Relaxed structures from a DFT study of these cases:
- (1,3-cyclohexadiene)(p-cymene)ruthenium adsorbed on a full inhibitor layer of bis(dimethylamino)dimethylsilane (bound by SiMe2(NMe2)2 → SiC6H17N2* + ½ H2; 1.9 per nm²) on bare Ru(0001)
- the reaction Ru(cymene)(chd) → C16H21Ru* + H* (by C-H scission; Ru(cymene)(chd) = (1,3-cyclohexadiene)(p-cymene)ruthenium) at a full inhibitor layer of bis(dimethylamino)dimethylsilane (bound by SiMe2(NMe2)2 → SiC6H17N2* + ½ H2; 1.9 per nm²) on bare Ru(0001)
- the reaction Ru(cymene)(chd) → Ru(cymene)* + chd* (Ru(cymene)(chd) = (1,3-cyclohexadiene)(p-cymene)ruthenium) at a full inhibitor layer of bis(dimethylamino)dimethylsilane (bound by SiMe2(NMe2)2 → SiC6H17N2* + ½ H2; 1.9 per nm²) on bare Ru(0001)
- the reaction [C6H17N2Si]* + Ru(cymene)(chd) → [C6H17N2Si]Ru(cymene)* + chd (Ru(cymene)(chd) = (1,3-cyclohexadiene)(p-cymene)ruthenium) at a full inhibitor layer of bis(dimethylamino)dimethylsilane (bound by SiMe2(NMe2)2 → SiC6H17N2* + ½ H2; 1.9 per nm²) on bare Ru(0001)
- (1,3-cyclohexadiene)(p-cymene)ruthenium adsorbed on a full inhibitor layer of bis(dimethylamino)dimethylsilane (bound by SiMe2(NMe2)2 → SiC6H17N2* + ½ H2; 1.9 per nm²), less one molecule per cell, on bare Ru(0001)
- the reaction Ru(cymene)(chd) → C16H21Ru* + H* (by C-H scission; Ru(cymene)(chd) = (1,3-cyclohexadiene)(p-cymene)ruthenium) at a full inhibitor layer of bis(dimethylamino)dimethylsilane (bound by SiMe2(NMe2)2 → SiC6H17N2* + ½ H2; 1.9 per nm²), less one molecule per cell, on bare Ru(0001)

They can include metastable forms and reference structures, such as a clean host or a free molecule. Learned potentials proposed many of the starting structures, and made any amorphous part.

A slab (C34H73N6Ru101Si3), relaxed in r2SCAN+rVV10 with the first 50 atoms held:
217
Lattice="13.485 0 0 -6.7425 11.6784 0 0 0 30" pbc="T T F"
Ru 0 1.557 6
Ru 2.697 1.557 6
Ru 5.394 1.557 6
Ru 8.091 1.557 6
Ru 10.788 1.557 6
Ru -1.349 3.893 6
Ru 1.348 3.893 6
Ru 4.045 3.893 6
Ru 6.742 3.893 6
Ru 9.439 3.893 6
Ru -2.697 6.229 6
Ru 0 6.229 6
Ru 2.697 6.229 6
Ru 5.394 6.229 6
Ru 8.091 6.229 6
Ru -4.046 8.564 6
Ru -1.349 8.564 6
Ru 1.348 8.564 6
Ru 4.045 8.564 6
Ru 6.742 8.564 6
Ru -5.394 10.9 6
Ru -2.697 10.9 6
Ru 0 10.9 6
Ru 2.697 10.9 6
Ru 5.394 10.9 6
Ru 1.348 0.779 8.126
Ru 4.045 0.779 8.126
Ru 6.742 0.779 8.126
Ru 9.439 0.779 8.126
Ru 12.136 0.779 8.126
Ru 0 3.114 8.126
Ru 2.697 3.114 8.126
Ru 5.394 3.114 8.126
Ru 8.091 3.114 8.126
Ru 10.788 3.114 8.126
Ru -1.349 5.45 8.126
Ru 1.348 5.45 8.126
Ru 4.045 5.45 8.126
Ru 6.742 5.45 8.126
Ru 9.439 5.45 8.126
Ru -2.697 7.786 8.126
Ru 0 7.786 8.126
Ru 2.697 7.786 8.126
Ru 5.394 7.786 8.126
Ru 8.091 7.786 8.126
Ru -4.046 10.121 8.126
Ru -1.349 10.121 8.126
Ru 1.348 10.121 8.126
Ru 4.045 10.121 8.126
Ru 6.742 10.121 8.126
Ru 2.691 1.556 10.248
Ru 5.394 1.56 10.247
Ru 8.087 1.554 10.239
Ru 8.086 6.225 10.247
Ru -4.05 8.564 10.25
Ru -1.35 8.584 10.212
Ru -5.399 10.907 10.236
Ru 2.697 10.901 10.247
Ru 5.393 10.903 10.246
Ru -0.009 1.562 10.272
Ru 10.801 1.558 10.254
Ru -1.341 3.88 10.253
Ru 1.346 3.888 10.264
Ru 4.058 3.893 10.26
Ru 6.731 3.9 10.271
Ru 9.445 3.891 10.251
Ru -2.701 6.225 10.253
Ru 0.004 6.233 10.255
Ru 2.705 6.22 10.252
Ru 5.397 6.218 10.254
Ru 1.346 8.56 10.262
Ru 4.042 8.565 10.257
Ru 6.741 8.566 10.251
Ru -2.684 10.901 10.251
Ru -0.012 10.895 10.255
Ru 4.044 0.742 12.286
Ru 6.747 0.736 12.288
Ru 1.393 0.774 12.283
Ru 9.401 0.762 12.268
Ru 2.68 3.095 12.276
Ru 8.101 3.103 12.265
Ru 10.74 3.111 12.345
Ru -1.355 5.438 12.28
Ru 1.354 5.474 12.277
Ru 9.444 5.467 12.279
Ru -2.716 7.788 12.315
Ru -0.001 7.788 12.326
Ru 2.684 7.794 12.297
Ru 5.382 7.825 12.275
Ru 8.111 7.818 12.278
Ru -4.089 10.147 12.286
Ru 1.384 10.133 12.308
Ru 4.03 10.084 12.29
Ru 6.762 10.092 12.281
Ru 12.136 0.732 12.372
Ru 0.019 3.132 12.41
Ru 5.411 3.088 12.369
Ru 4.02 5.464 12.365
Ru 6.775 5.49 12.378
Ru -1.355 10.121 12.408
C -1.433 8.659 13.97
H -2.366 7.943 14.109
H -0.536 7.915 14.138
C 10.421 2.989 14.473
H -1.415 5.058 14.515
C 3.898 5.569 14.529
N 12.145 0.577 14.641
H 3.362 2.855 14.596
N 5.459 3.04 14.624
N 6.813 5.718 14.647
H 5.725 7.566 14.637
H 0.768 0.316 14.698
N -0.179 3.324 14.733
H 7.49 7.718 14.718
H 4.288 10.459 14.728
H 10.045 0.246 14.842
H 6.413 1.186 14.795
H 4.248 1.33 14.782
H 9.553 2.385 14.76
H 7.521 2.558 14.79
H 0.318 5.376 14.8
H 8.906 5.877 14.777
H 3.85 6.619 14.84
H 1.613 9.884 14.819
H 6.57 10.515 14.826
H 10.274 3.984 14.899
H 2.978 5.108 14.894
H -3.804 10.334 14.927
C 4.218 2.386 15.077
H 8.277 4.248 15.053
C -0.52 4.723 15.067
C 6.633 7.126 15.068
C 6.607 11.569 15.139
H 1.433 2.045 15.235
C 6.556 2.213 15.156
Si 11.924 2.275 15.185
H 1.791 3.769 15.244
Si 5.392 4.758 15.18
C 8.093 5.297 15.241
C 4.249 11.475 15.15
C 1.042 3.023 15.498
H 0.664 11.172 15.586
H 1.425 7.568 15.759
Si -1.387 9.189 15.784
C 1.167 10.223 15.779
H 2.839 0.137 15.876
C -3.564 10.774 15.905
H -0.725 4.841 16.143
H 4.103 2.438 16.171
H 6.579 7.204 16.164
N -2.135 10.71 16.16
H 4.283 11.396 16.246
H 6.67 11.607 16.238
H 6.555 2.197 16.255
H 8.108 5.485 16.324
N 0.247 9.25 16.328
H -1.966 6.827 16.441
H -3.355 7.897 16.491
H 1.996 10.393 16.478
H 0.861 3.075 16.581
C 0.929 8.008 16.643
C -2.287 7.832 16.724
H -4.16 10.255 16.676
H 3.817 7.865 16.851
H 0.233 7.272 17.049
C 11.883 2.214 17.072
C 5.549 4.65 17.056
H 5.567 9.582 17.178
H 10.91 1.837 17.396
H 6.434 4.102 17.388
H 1.694 8.199 17.401
C -1.797 11.321 17.437
H 4.573 0.673 17.464
H -0.838 1.588 17.539
H -1.505 3.218 17.495
H 4.676 4.158 17.491
H 5.598 5.647 17.497
H -0.717 11.343 17.581
H 2.537 5.975 17.685
H -2.176 7.939 17.807
C 4.294 7.962 17.82
C 5.298 8.935 18.007
H 3.087 11.606 18.048
H -2.24 10.793 18.298
H 8.47 8.622 18.353
H 7.103 10.71 18.511
H 1.189 10.042 18.571
C 2.796 6.108 18.736
C 3.864 7.153 18.904
H 3.142 5.147 19.122
C 2.989 11.261 19.076
H 1.888 6.376 19.281
C 5.973 9.096 19.252
C -5.039 9.218 19.269
H -4.164 9.871 19.274
C 1.917 10.341 19.319
C 7.151 10.031 19.372
Ru 3.771 9.297 19.572
H 11.109 1 19.886
C 10.114 0.612 20.122
H 9.434 1.474 20.072
C 4.534 7.297 20.149
H 8.529 8.531 20.116
C 5.567 8.25 20.314
C 1.963 9.73 20.602
C 7.136 10.878 20.64
H -5.512 11.58 20.636
H 6.205 11.438 20.718
H 1.277 8.937 20.883
H 4.221 6.696 20.995
H 6.022 8.364 21.291
C 3.063 10.171 21.41
H 7.236 10.258 21.534
C 3.353 11.657 21.517
H 11.052 0.125 22.025
H 9.338 0.457 22.152
H 3.248 9.602 22.319

A slab (C34H73N6Ru101Si3), relaxed in r2SCAN+rVV10 with the first 50 atoms held:
217
Lattice="13.485 0 0 -6.7425 11.6784 0 0 0 30" pbc="T T F"
Ru 0 1.557 6
Ru 2.697 1.557 6
Ru 5.394 1.557 6
Ru 8.091 1.557 6
Ru 10.788 1.557 6
Ru -1.349 3.893 6
Ru 1.348 3.893 6
Ru 4.045 3.893 6
Ru 6.742 3.893 6
Ru 9.439 3.893 6
Ru -2.697 6.229 6
Ru 0 6.229 6
Ru 2.697 6.229 6
Ru 5.394 6.229 6
Ru 8.091 6.229 6
Ru -4.046 8.564 6
Ru -1.349 8.564 6
Ru 1.348 8.564 6
Ru 4.045 8.564 6
Ru 6.742 8.564 6
Ru -5.394 10.9 6
Ru -2.697 10.9 6
Ru 0 10.9 6
Ru 2.697 10.9 6
Ru 5.394 10.9 6
Ru 1.348 0.779 8.126
Ru 4.045 0.779 8.126
Ru 6.742 0.779 8.126
Ru 9.439 0.779 8.126
Ru 12.136 0.779 8.126
Ru 0 3.114 8.126
Ru 2.697 3.114 8.126
Ru 5.394 3.114 8.126
Ru 8.091 3.114 8.126
Ru 10.788 3.114 8.126
Ru -1.349 5.45 8.126
Ru 1.348 5.45 8.126
Ru 4.045 5.45 8.126
Ru 6.742 5.45 8.126
Ru 9.439 5.45 8.126
Ru -2.697 7.786 8.126
Ru 0 7.786 8.126
Ru 2.697 7.786 8.126
Ru 5.394 7.786 8.126
Ru 8.091 7.786 8.126
Ru -4.046 10.121 8.126
Ru -1.349 10.121 8.126
Ru 1.348 10.121 8.126
Ru 4.045 10.121 8.126
Ru 6.742 10.121 8.126
Ru 2.694 1.556 10.248
Ru 5.394 1.561 10.249
Ru 8.089 1.553 10.237
Ru -1.35 8.583 10.215
Ru -5.398 10.906 10.238
Ru 2.698 10.901 10.242
Ru 5.393 10.902 10.245
Ru -0.01 1.56 10.268
Ru 10.801 1.559 10.254
Ru -1.345 3.88 10.255
Ru 1.345 3.889 10.257
Ru 4.055 3.893 10.264
Ru 6.727 3.904 10.272
Ru 9.444 3.891 10.259
Ru -2.702 6.226 10.255
Ru 0.002 6.231 10.254
Ru 2.705 6.221 10.251
Ru 5.398 6.218 10.255
Ru 8.087 6.225 10.251
Ru -4.046 8.563 10.253
Ru 1.347 8.56 10.258
Ru 4.042 8.565 10.257
Ru 6.744 8.567 10.25
Ru -2.682 10.902 10.252
Ru -0.014 10.895 10.25
Ru 6.743 0.724 12.279
Ru 1.393 0.77 12.279
Ru 4.043 0.757 12.294
Ru 9.403 0.759 12.266
Ru 2.69 3.085 12.276
Ru 8.098 3.109 12.265
Ru -1.356 5.441 12.278
Ru 1.349 5.475 12.275
Ru 9.446 5.47 12.285
Ru -2.71 7.787 12.328
Ru -0.003 7.787 12.322
Ru 2.683 7.798 12.296
Ru 5.382 7.824 12.277
Ru 8.117 7.819 12.277
Ru -4.085 10.146 12.288
Ru 1.381 10.133 12.296
Ru 4.022 10.087 12.286
Ru 6.762 10.097 12.282
Ru 12.135 0.73 12.372
Ru 0.021 3.126 12.393
Ru 5.394 3.093 12.373
Ru 10.747 3.117 12.36
Ru 4.015 5.459 12.363
Ru 6.775 5.501 12.387
Ru -1.346 10.115 12.416
C -1.398 8.662 14.002
H -0.518 7.893 14.138
H -2.34 7.972 14.154
H 7.716 3.112 14.418
C 10.512 3.062 14.509
C 3.846 5.498 14.522
H 5.494 7.536 14.514
N 12.104 0.562 14.641
H 7.005 1.501 14.627
N 5.617 3.076 14.629
H 0.698 0.114 14.748
N -0.061 3.238 14.686
H -1.181 5.058 14.659
N 6.758 5.803 14.675
H 7.236 7.863 14.707
H -3.681 10.189 14.735
H 4.115 10.529 14.689
H 9.983 0.386 14.794
H 9.627 2.509 14.836
H 0.577 5.251 14.788
H 6.368 10.407 14.839
H 4.757 1.166 14.87
H 10.42 4.078 14.907
H 2.974 4.942 14.869
H 8.791 6.265 14.93
H 3.701 6.523 14.886
H 1.461 1.802 15.032
C 6.943 2.543 14.951
H 1.983 3.472 14.962
C 6.416 7.203 15.016
H 1.927 8.87 15.045
H 1.126 11.244 14.991
H 3.632 2.513 15.083
C -0.273 4.638 15.112
C 4.144 11.544 15.116
Si 11.996 2.273 15.188
H 8.419 4.567 15.201
Si 5.375 4.772 15.191
C 6.494 11.451 15.164
C 4.643 2.176 15.283
C 1.194 2.814 15.322
C 8.053 5.572 15.352
H -3.926 11.632 15.72
Si -1.234 9.17 15.819
C -3.64 10.571 15.762
H 7.166 2.59 16.029
C 0.742 11.076 16.014
H 6.269 7.316 16.1
C 1.488 8.801 16.058
H 6.623 0.047 16.159
H -0.36 4.708 16.206
H 1.189 7.762 16.214
N 0.358 9.698 16.22
H 4.147 11.453 16.212
N -2.315 10.421 16.314
H 6.528 11.475 16.262
H 4.817 2.133 16.367
H 1.139 2.894 16.417
H 7.966 5.761 16.43
H -4.412 10.044 16.35
H -0.835 6.824 16.649
H -2.551 7.21 16.582
H 1.525 11.369 16.727
C -1.563 7.617 16.825
H 2.267 9.047 16.791
C 12.023 2.21 17.073
C 5.454 4.677 17.072
H 4.377 8.23 17.158
H 11.106 1.74 17.437
H 6.406 9.28 17.392
H -0.621 1.664 17.507
H -1.448 3.221 17.491
H 6.266 4.053 17.456
H 4.515 4.277 17.465
H 5.569 5.671 17.511
H 4.253 0.282 17.736
C -2.239 10.893 17.685
H -1.549 7.85 17.894
H 2.525 6.826 18.05
H -4.776 8.663 18.011
H -1.231 10.764 18.083
H 7.679 7.232 18.155
C 4.378 7.943 18.204
H 3.365 11.26 18.16
H -2.939 10.362 18.349
C 6.626 9.12 18.455
C 7.869 8.229 18.558
H 1.161 10.088 18.599
H -5.739 10.961 18.63
C 3.319 7.151 18.714
C 5.442 8.384 19.042
H 6.006 11.131 18.965
C 6.875 10.484 19.09
C 3.1 11.043 19.193
C 1.863 10.342 19.388
H 8.171 8.112 19.601
Ru 3.444 9.022 19.896
H 11.261 0.778 19.981
H 9.597 1.311 20.075
H 1.26 6.073 20.061
C 3.285 6.782 20.082
C 10.247 0.433 20.194
H 7.072 10.393 20.161
C 5.386 8.063 20.414
H 2.451 4.868 20.561
C 2.183 5.926 20.624
C 1.687 9.88 20.726
C 4.303 7.288 20.926
H 0.849 9.249 21.002
H 6.156 8.416 21.089
C 2.781 10.176 21.601
C 3.41 11.554 21.618
H 1.987 6.156 21.672
H 4.25 7.092 21.99
H 4.405 11.479 22.064
H 9.575 0.549 22.266
H 2.771 9.67 22.565

A slab (C18H51N6Ru100Si3), relaxed in r2SCAN+rVV10 with the first 50 atoms held:
178
Lattice="13.485 0 0 -6.7425 11.6784 0 0 0 25" pbc="T T F"
Ru 0 1.557 6
Ru 2.697 1.557 6
Ru 5.394 1.557 6
Ru 8.091 1.557 6
Ru 10.788 1.557 6
Ru -1.349 3.893 6
Ru 1.348 3.893 6
Ru 4.045 3.893 6
Ru 6.742 3.893 6
Ru 9.439 3.893 6
Ru -2.697 6.229 6
Ru 0 6.229 6
Ru 2.697 6.229 6
Ru 5.394 6.229 6
Ru 8.091 6.229 6
Ru -4.046 8.564 6
Ru -1.349 8.564 6
Ru 1.348 8.564 6
Ru 4.045 8.564 6
Ru 6.742 8.564 6
Ru -5.394 10.9 6
Ru -2.697 10.9 6
Ru 0 10.9 6
Ru 2.697 10.9 6
Ru 5.394 10.9 6
Ru 1.348 0.779 8.126
Ru 4.045 0.779 8.126
Ru 6.742 0.779 8.126
Ru 9.439 0.779 8.126
Ru 12.136 0.779 8.126
Ru 0 3.114 8.126
Ru 2.697 3.114 8.126
Ru 5.394 3.114 8.126
Ru 8.091 3.114 8.126
Ru 10.788 3.114 8.126
Ru -1.349 5.45 8.126
Ru 1.348 5.45 8.126
Ru 4.045 5.45 8.126
Ru 6.742 5.45 8.126
Ru 9.439 5.45 8.126
Ru -2.697 7.786 8.126
Ru 0 7.786 8.126
Ru 2.697 7.786 8.126
Ru 5.394 7.786 8.126
Ru 8.091 7.786 8.126
Ru -4.046 10.121 8.126
Ru -1.349 10.121 8.126
Ru 1.348 10.121 8.126
Ru 4.045 10.121 8.126
Ru 6.742 10.121 8.126
Ru 2.693 1.557 10.246
Ru 8.09 1.559 10.231
Ru 5.403 6.219 10.25
Ru -1.347 8.565 10.24
Ru 1.331 8.557 10.228
Ru 6.748 8.566 10.246
Ru -5.394 10.904 10.241
Ru -2.698 10.905 10.249
Ru 2.692 10.903 10.242
Ru 5.393 10.902 10.244
Ru -0.01 1.555 10.267
Ru 5.394 1.563 10.252
Ru 10.8 1.562 10.255
Ru -1.346 3.884 10.257
Ru 1.345 3.888 10.252
Ru 4.057 3.891 10.265
Ru 6.73 3.906 10.273
Ru 9.446 3.894 10.256
Ru -2.696 6.226 10.254
Ru -0.006 6.236 10.254
Ru 2.702 6.226 10.268
Ru 8.09 6.227 10.258
Ru -4.043 8.566 10.25
Ru 4.04 8.561 10.26
Ru -0.004 10.903 10.252
Ru 1.388 0.753 12.281
Ru 4.036 0.753 12.297
Ru 6.751 0.751 12.274
Ru 9.4 0.768 12.264
Ru 2.691 3.094 12.275
Ru 8.104 3.116 12.268
Ru 1.345 5.447 12.272
Ru 4.018 5.447 12.348
Ru -1.359 5.492 12.289
Ru 9.456 5.477 12.29
Ru -2.687 7.788 12.301
Ru 2.665 7.799 12.312
Ru 5.392 7.818 12.277
Ru 8.14 7.827 12.28
Ru -4.044 10.125 12.306
Ru -1.392 10.146 12.29
Ru 1.336 10.128 12.325
Ru 4.061 10.103 12.267
Ru 6.756 10.098 12.282
Ru 12.126 0.722 12.377
Ru 0.015 3.104 12.373
Ru 5.399 3.087 12.377
Ru 10.752 3.121 12.359
Ru 6.773 5.504 12.389
Ru -0.001 7.808 12.394
C 1.159 8.585 14.06
H 2.181 8.103 14.24
H 1.394 9.719 14.185
H 7.742 3.139 14.426
C 10.531 3.091 14.515
C 3.822 5.417 14.493
H 5.398 7.511 14.469
N 12.002 0.527 14.647
N -0.035 3.134 14.644
N 5.649 3.066 14.646
H -1.088 4.969 14.59
H 9.859 0.441 14.685
H 7.075 1.514 14.683
N 6.721 5.83 14.679
H 7.128 7.903 14.697
H 3.942 10.552 14.651
H 4.736 1.174 14.847
H 9.63 2.566 14.844
H 2.968 4.835 14.846
H 0.668 5.131 14.79
H 3.639 6.433 14.847
H 6.182 10.329 14.825
H 1.452 1.648 14.947
H 2.018 3.302 14.853
H 10.469 4.11 14.908
H -6.175 11.671 14.898
C 6.985 2.564 14.976
H 8.739 6.353 14.958
C 6.324 7.222 14.994
H -0.342 10.983 14.959
C -0.207 4.535 15.076
C 3.986 11.573 15.063
Si 11.988 2.242 15.179
H 3.673 2.542 15.173
C 1.222 2.669 15.244
H 8.409 4.647 15.237
Si 5.367 4.76 15.182
C 6.321 11.347 15.214
C 4.68 2.166 15.31
C 8.014 5.645 15.376
H -1.542 6.745 15.362
H -1.981 8.431 15.361
Si 0.401 8.324 15.779
C -1.35 7.69 15.865
H 7.209 2.65 16.051
H 6.14 7.353 16.072
H 3.17 8.434 16.121
C -0.425 10.933 16.051
H -0.327 4.605 16.164
H 3.917 11.496 16.158
H 1.207 2.756 16.34
H -1.496 10.808 16.293
H 6.261 11.315 16.31
H 4.898 2.075 16.382
H 6.632 0.221 16.463
H 7.906 5.842 16.451
N 0.403 9.876 16.592
N 1.477 7.316 16.689
H -1.684 7.622 16.906
C 2.832 7.777 16.926
H 3.521 6.927 16.982
C 12.06 2.193 17.064
C 5.419 4.697 17.069
H -0.539 1.706 17.477
H 11.187 1.663 17.45
H -1.47 3.204 17.475
H 6.242 4.103 17.476
H 4.487 4.276 17.453
H 5.508 5.701 17.49
H 1.619 5.433 17.624
H -0.002 6.151 17.616
C 1.059 6.377 17.706
H 2.919 8.339 17.871
C 0.292 9.845 18.04
H -0.743 9.68 18.386
H 0.918 9.059 18.462
H 0.621 10.803 18.462
H 1.231 6.768 18.722

A slab (C34H73N6Ru101Si3), relaxed in r2SCAN+rVV10 with the first 50 atoms held:
217
Lattice="13.485 0 0 -6.7425 11.6784 0 0 0 30" pbc="T T F"
Ru 0 1.557 6
Ru 2.697 1.557 6
Ru 5.394 1.557 6
Ru 8.091 1.557 6
Ru 10.788 1.557 6
Ru -1.349 3.893 6
Ru 1.348 3.893 6
Ru 4.045 3.893 6
Ru 6.742 3.893 6
Ru 9.439 3.893 6
Ru -2.697 6.229 6
Ru 0 6.229 6
Ru 2.697 6.229 6
Ru 5.394 6.229 6
Ru 8.091 6.229 6
Ru -4.046 8.564 6
Ru -1.349 8.564 6
Ru 1.348 8.564 6
Ru 4.045 8.564 6
Ru 6.742 8.564 6
Ru -5.394 10.9 6
Ru -2.697 10.9 6
Ru 0 10.9 6
Ru 2.697 10.9 6
Ru 5.394 10.9 6
Ru 1.348 0.779 8.126
Ru 4.045 0.779 8.126
Ru 6.742 0.779 8.126
Ru 9.439 0.779 8.126
Ru 12.136 0.779 8.126
Ru 0 3.114 8.126
Ru 2.697 3.114 8.126
Ru 5.394 3.114 8.126
Ru 8.091 3.114 8.126
Ru 10.788 3.114 8.126
Ru -1.349 5.45 8.126
Ru 1.348 5.45 8.126
Ru 4.045 5.45 8.126
Ru 6.742 5.45 8.126
Ru 9.439 5.45 8.126
Ru -2.697 7.786 8.126
Ru 0 7.786 8.126
Ru 2.697 7.786 8.126
Ru 5.394 7.786 8.126
Ru 8.091 7.786 8.126
Ru -4.046 10.121 8.126
Ru -1.349 10.121 8.126
Ru 1.348 10.121 8.126
Ru 4.045 10.121 8.126
Ru 6.742 10.121 8.126
Ru 5.402 1.552 10.231
Ru 8.087 1.552 10.225
Ru 10.797 1.564 10.241
Ru 1.342 3.894 10.247
Ru 4.064 3.895 10.248
Ru 9.446 3.895 10.244
Ru -0.011 6.229 10.239
Ru 5.4 6.221 10.235
Ru -5.388 10.907 10.246
Ru 0.003 10.898 10.241
Ru 2.697 10.892 10.247
Ru -0.016 1.561 10.267
Ru 2.691 1.555 10.255
Ru -1.346 3.886 10.255
Ru 6.735 3.904 10.256
Ru -2.698 6.239 10.261
Ru 2.693 6.229 10.252
Ru 8.086 6.237 10.278
Ru 1.339 8.549 10.255
Ru -4.039 8.597 10.267
Ru -1.346 8.552 10.253
Ru 4.041 8.566 10.254
Ru 6.758 8.573 10.252
Ru -2.708 10.892 10.251
Ru 5.393 10.903 10.259
Ru 8.1 3.112 12.248
Ru 6.749 0.736 12.252
Ru 1.341 0.78 12.295
Ru 4.052 0.769 12.29
Ru 9.415 0.769 12.268
Ru 5.423 3.035 12.344
Ru 2.721 3.126 12.274
Ru 10.764 3.178 12.318
Ru 4.015 5.417 12.316
Ru -1.346 5.514 12.284
Ru 1.323 5.485 12.268
Ru 9.434 5.471 12.287
Ru -2.696 7.776 12.316
Ru 2.721 7.769 12.288
Ru 5.385 7.802 12.287
Ru 8.132 7.817 12.302
Ru -1.374 10.127 12.285
Ru 1.335 10.091 12.318
Ru 4.063 10.083 12.268
Ru 6.73 10.108 12.291
Ru 12.087 0.763 12.373
Ru 0.023 3.109 12.363
Ru 6.723 5.467 12.353
Ru 0.054 7.799 12.44
Ru -4.102 10.148 12.665
H 2.746 0.104 13.416
H 1.295 9.768 14.213
H 9.593 1.309 14.293
H 6.267 7.739 14.266
C 0.481 8.946 14.26
H 7.819 3.108 14.372
C 10.662 3.592 14.426
C 3.654 4.843 14.373
H 3.055 3.92 14.46
H -0.44 9.521 14.473
H 3.18 11.23 14.508
N 11.635 0.793 14.63
H 1.079 1.122 14.617
H 7.298 1.426 14.633
N 5.733 2.828 14.599
N 0.057 2.989 14.613
N 6.471 5.65 14.588
H 5.066 0.842 14.682
H -2.61 4.636 14.691
C -4.2 9.789 14.704
C 10.192 0.554 14.843
H 1.191 4.768 14.794
H 4.752 6.916 14.753
H 2.076 2.53 14.924
C 7.114 2.467 14.923
H 9.703 3.353 14.892
H 8.363 4.768 14.947
H 3.084 5.631 14.877
H 8.343 6.516 14.888
C 5.831 6.944 14.906
H 3.481 9.355 14.923
H 5.401 10.46 14.898
H -0.54 4.981 14.986
H 7.265 9.058 15.036
H 3.838 2.022 15.142
C 1.103 2.092 15.121
Si 11.913 2.484 15.132
Si 5.262 4.458 15.135
H -1.894 8.168 15.064
C 4.894 1.784 15.217
C 0.29 4.314 15.208
C 7.793 5.642 15.234
H -2.322 10.674 15.288
C -5.202 9.071 15.405
C 5.609 11.418 15.38
H 6.685 11.557 15.375
C -3.043 9.905 15.576
H 0.226 11.167 15.556
H 9.91 0.644 15.904
H -3.43 6.71 15.891
H 6.047 7.237 15.941
H 7.332 2.576 15.998
Si 0.945 8.348 15.991
C -2.38 8.603 15.954
C 3.531 9.015 15.963
H 1.002 1.936 16.198
H -0.854 6.626 16.159
N 2.635 7.888 16.151
H 4.566 8.723 16.151
H 5.165 1.646 16.268
H 0.411 4.221 16.294
H 7.711 5.686 16.328
H 5.264 11.378 16.421
C -3.407 7.621 16.506
C -4.755 8.309 16.544
H 3.302 9.861 16.632
C 0.29 11.067 16.64
H -1.605 8.821 16.688
C -0.006 6.931 16.766
H 0.621 6.063 16.938
H 7.738 0.153 17.008
C 11.803 2.497 17.017
C 5.377 4.457 17.022
N 0.708 9.745 17.017
H 4.111 6.801 17.147
H 7.96 7.772 17.089
Ru -4.539 10.312 17.088
H -0.702 11.314 17.054
H 10.745 2.418 17.282
H 2.938 2.477 17.349
C 3.07 7.093 17.29
H -1.336 3.448 17.429
H 6.067 3.695 17.396
H 5.729 5.416 17.408
H 2.489 6.177 17.387
H 12.322 1.69 17.534
H 4.403 4.268 17.473
H -3.137 7.299 17.518
H -0.403 7.245 17.734
H 0.687 1.314 17.948
H 6.173 8.14 17.935
H 4.395 1.833 18.119
C 1.271 0.45 18.235
C 3.314 1.923 18.21
H 3.024 7.635 18.249
C 2.665 0.585 18.355
C 0.842 9.624 18.45
H 6.272 10.892 18.534
C -6.134 10.938 18.602
H 1.125 8.612 18.739
H 1.61 10.308 18.845
C -3.334 11.127 18.764
H -2.253 11.186 18.813
H 8.54 7.006 18.918
C 6.016 8.33 18.998
H -0.102 9.863 18.968
H 3.116 2.528 19.102
H 5.29 9.14 19.079
C -5.409 9.834 19.105
C -3.983 9.932 19.148
H 5.558 7.442 19.438
H -3.386 9.093 19.477
C 7.334 8.648 19.705
C 8.179 7.386 19.874
H 7.577 6.604 20.341
H 9.044 7.556 20.517
H 7.072 8.981 20.721
